Relaxed structures from a DFT study of CHCHC adsorbed on Ir(211)

They can include metastable forms and reference structures, such as a clean host or a free molecule. Learned potentials proposed many of the starting structures, and made any amorphous part.

A slab (C3H2Ir72), relaxed in rev-vdW-DF2 with the first 36 atoms held:
77
Lattice="10.5678 0 0 -2.1136 10.3543 0 0 0 25" pbc="T T F"
Ir 9.511 0.863 6
Ir 7.397 2.589 6
Ir 5.284 4.314 6
Ir 3.17 6.04 6
Ir 1.057 7.766 6
Ir -1.057 9.492 6
Ir 3.523 0 6.788
Ir 1.409 1.726 6.788
Ir -0.705 3.451 6.788
Ir 7.75 5.177 6.788
Ir 5.636 6.903 6.788
Ir 3.523 8.629 6.788
Ir 5.988 0.863 7.575
Ir 3.875 2.589 7.575
Ir 1.761 4.314 7.575
Ir -0.352 6.04 7.575
Ir 8.102 7.766 7.575
Ir 5.988 9.492 7.575
Ir 0 0 8.363
Ir 8.454 1.726 8.363
Ir 6.341 3.451 8.363
Ir 4.227 5.177 8.363
Ir 2.114 6.903 8.363
Ir 0 8.629 8.363
Ir 2.466 0.863 9.151
Ir 0.352 2.589 9.151
Ir 8.806 4.314 9.151
Ir 6.693 6.04 9.151
Ir 4.579 7.766 9.151
Ir 2.466 9.492 9.151
Ir 7.045 0 9.938
Ir 4.932 1.726 9.938
Ir 2.818 3.451 9.938
Ir 0.705 5.177 9.938
Ir -1.409 6.903 9.938
Ir 7.045 8.629 9.938
Ir 9.508 0.859 10.701
Ir 7.384 2.568 10.718
Ir 5.274 4.297 10.701
Ir 3.158 6.024 10.713
Ir 1.031 7.756 10.691
Ir -1.079 9.48 10.712
Ir 1.395 1.706 11.461
Ir 9.845 3.429 11.458
Ir 7.733 5.15 11.458
Ir 5.611 6.876 11.474
Ir 3.508 8.599 11.467
Ir 1.386 10.333 11.451
Ir 6.001 9.51 12.244
Ir 5.993 0.871 12.256
Ir 3.886 2.625 12.263
Ir 1.757 4.303 12.254
Ir -0.33 6.042 12.258
Ir 8.1 7.771 12.258
Ir 6.338 3.462 13.127
Ir 2.076 6.923 13.122
Ir -0.001 8.626 13.12
Ir 8.446 10.349 13.147
Ir 8.447 1.729 13.15
Ir 4.231 5.139 13.274
Ir 2.448 0.818 13.776
Ir 0.313 2.543 13.776
Ir 8.819 4.305 13.784
Ir 6.737 6.012 13.793
Ir 2.439 9.525 13.785
Ir 4.57 7.772 13.905
Ir 4.863 1.658 14.501
Ir 9.117 6.838 14.499
Ir 6.99 8.55 14.496
Ir 4.864 10.3 14.497
Ir 2.735 3.3 14.56
Ir 0.648 5.132 14.6
C 3.35 6.372 14.64
C 2.53 5.99 15.775
C 2.25 4.612 16.006
H 2.295 6.758 16.522
H 1.928 4.282 17.002

A slab (C3H2Ir72), relaxed in rev-vdW-DF2 with the first 36 atoms held:
77
Lattice="10.5678 0 0 -2.1136 10.3543 0 0 0 25" pbc="T T F"
Ir 9.511 0.863 6
Ir 7.397 2.589 6
Ir 5.284 4.314 6
Ir 3.17 6.04 6
Ir 1.057 7.766 6
Ir -1.057 9.492 6
Ir 3.523 0 6.788
Ir 1.409 1.726 6.788
Ir -0.705 3.451 6.788
Ir 7.75 5.177 6.788
Ir 5.636 6.903 6.788
Ir 3.523 8.629 6.788
Ir 5.988 0.863 7.575
Ir 3.875 2.589 7.575
Ir 1.761 4.314 7.575
Ir -0.352 6.04 7.575
Ir 8.102 7.766 7.575
Ir 5.988 9.492 7.575
Ir 0 0 8.363
Ir 8.454 1.726 8.363
Ir 6.341 3.451 8.363
Ir 4.227 5.177 8.363
Ir 2.114 6.903 8.363
Ir 0 8.629 8.363
Ir 2.466 0.863 9.151
Ir 0.352 2.589 9.151
Ir 8.806 4.314 9.151
Ir 6.693 6.04 9.151
Ir 4.579 7.766 9.151
Ir 2.466 9.492 9.151
Ir 7.045 0 9.938
Ir 4.932 1.726 9.938
Ir 2.818 3.451 9.938
Ir 0.705 5.177 9.938
Ir -1.409 6.903 9.938
Ir 7.045 8.629 9.938
Ir 9.503 0.84 10.707
Ir 7.393 2.567 10.708
Ir 5.264 4.305 10.708
Ir 3.15 6.028 10.707
Ir 1.047 7.754 10.716
Ir -1.066 9.479 10.716
Ir 1.391 1.702 11.46
Ir 9.832 3.429 11.47
Ir 7.736 5.16 11.454
Ir 5.621 6.867 11.47
Ir 3.503 8.606 11.46
Ir 1.39 10.33 11.459
Ir -0.358 6.055 12.25
Ir 8.118 7.762 12.25
Ir 5.989 0.873 12.268
Ir 3.885 2.591 12.268
Ir 1.769 4.321 12.252
Ir 5.994 9.5 12.252
Ir 8.482 1.692 13.112
Ir 6.309 3.413 13.097
Ir 4.189 5.197 13.112
Ir 2.108 6.904 13.149
Ir -2.111 10.349 13.149
Ir 0.002 8.63 13.166
Ir 2.458 0.853 13.788
Ir 0.342 2.575 13.782
Ir 4.569 7.752 13.782
Ir 2.458 9.481 13.788
Ir 8.817 4.283 13.887
Ir 6.661 6.042 13.888
Ir 2.745 3.4 14.505
Ir 0.653 5.105 14.495
Ir 9.141 6.88 14.516
Ir 6.985 8.563 14.495
Ir 4.897 10.272 14.505
Ir 4.901 1.685 14.561
C 6.991 4.242 14.813
C 5.694 2.644 16.115
C 6.566 3.714 16.072
H 6.948 4.171 16.994
H 5.389 2.264 17.102

A slab (C3H2Ir72), relaxed in rev-vdW-DF2 with the first 36 atoms held:
77
Lattice="10.5678 0 0 -2.1136 10.3543 0 0 0 25" pbc="T T F"
Ir 9.511 0.863 6
Ir 7.397 2.589 6
Ir 5.284 4.314 6
Ir 3.17 6.04 6
Ir 1.057 7.766 6
Ir -1.057 9.492 6
Ir 3.523 0 6.788
Ir 1.409 1.726 6.788
Ir -0.705 3.451 6.788
Ir 7.75 5.177 6.788
Ir 5.636 6.903 6.788
Ir 3.523 8.629 6.788
Ir 5.988 0.863 7.575
Ir 3.875 2.589 7.575
Ir 1.761 4.314 7.575
Ir -0.352 6.04 7.575
Ir 8.102 7.766 7.575
Ir 5.988 9.492 7.575
Ir 0 0 8.363
Ir 8.454 1.726 8.363
Ir 6.341 3.451 8.363
Ir 4.227 5.177 8.363
Ir 2.114 6.903 8.363
Ir 0 8.629 8.363
Ir 2.466 0.863 9.151
Ir 0.352 2.589 9.151
Ir 8.806 4.314 9.151
Ir 6.693 6.04 9.151
Ir 4.579 7.766 9.151
Ir 2.466 9.492 9.151
Ir 7.045 0 9.938
Ir 4.932 1.726 9.938
Ir 2.818 3.451 9.938
Ir 0.705 5.177 9.938
Ir -1.409 6.903 9.938
Ir 7.045 8.629 9.938
Ir 9.499 0.853 10.716
Ir 7.387 2.582 10.714
Ir 5.276 4.293 10.71
Ir 3.177 6.015 10.691
Ir 1.036 7.757 10.695
Ir -1.081 9.478 10.707
Ir 1.384 1.705 11.464
Ir 9.842 3.429 11.456
Ir 7.728 5.162 11.468
Ir 5.604 6.888 11.489
Ir 3.516 8.614 11.464
Ir 1.395 10.321 11.478
Ir 6.008 0.869 12.247
Ir 1.765 4.313 12.248
Ir 3.89 2.592 12.254
Ir -0.355 6.038 12.251
Ir 8.112 7.767 12.281
Ir 5.984 9.501 12.255
Ir 2.074 6.855 13
Ir 10.548 0.009 13.142
Ir 4.245 5.138 13.108
Ir -0.043 8.669 13.074
Ir 8.454 1.738 13.173
Ir 6.351 3.46 13.166
Ir 2.451 0.869 13.786
Ir 0.339 2.605 13.787
Ir 8.792 4.317 13.783
Ir 6.682 6.043 13.795
Ir 2.408 9.501 13.887
Ir 4.505 7.714 13.959
Ir 4.873 1.656 14.498
Ir 2.77 3.382 14.498
Ir 6.961 8.553 14.505
Ir 4.9 10.318 14.514
Ir 0.754 5.135 14.594
Ir -1.352 6.911 14.572
C 2.53 7.683 14.768
C 1.716 6.951 15.749
C 0.267 6.817 15.836
H 2.264 6.618 16.642
H -0.084 6.615 16.862
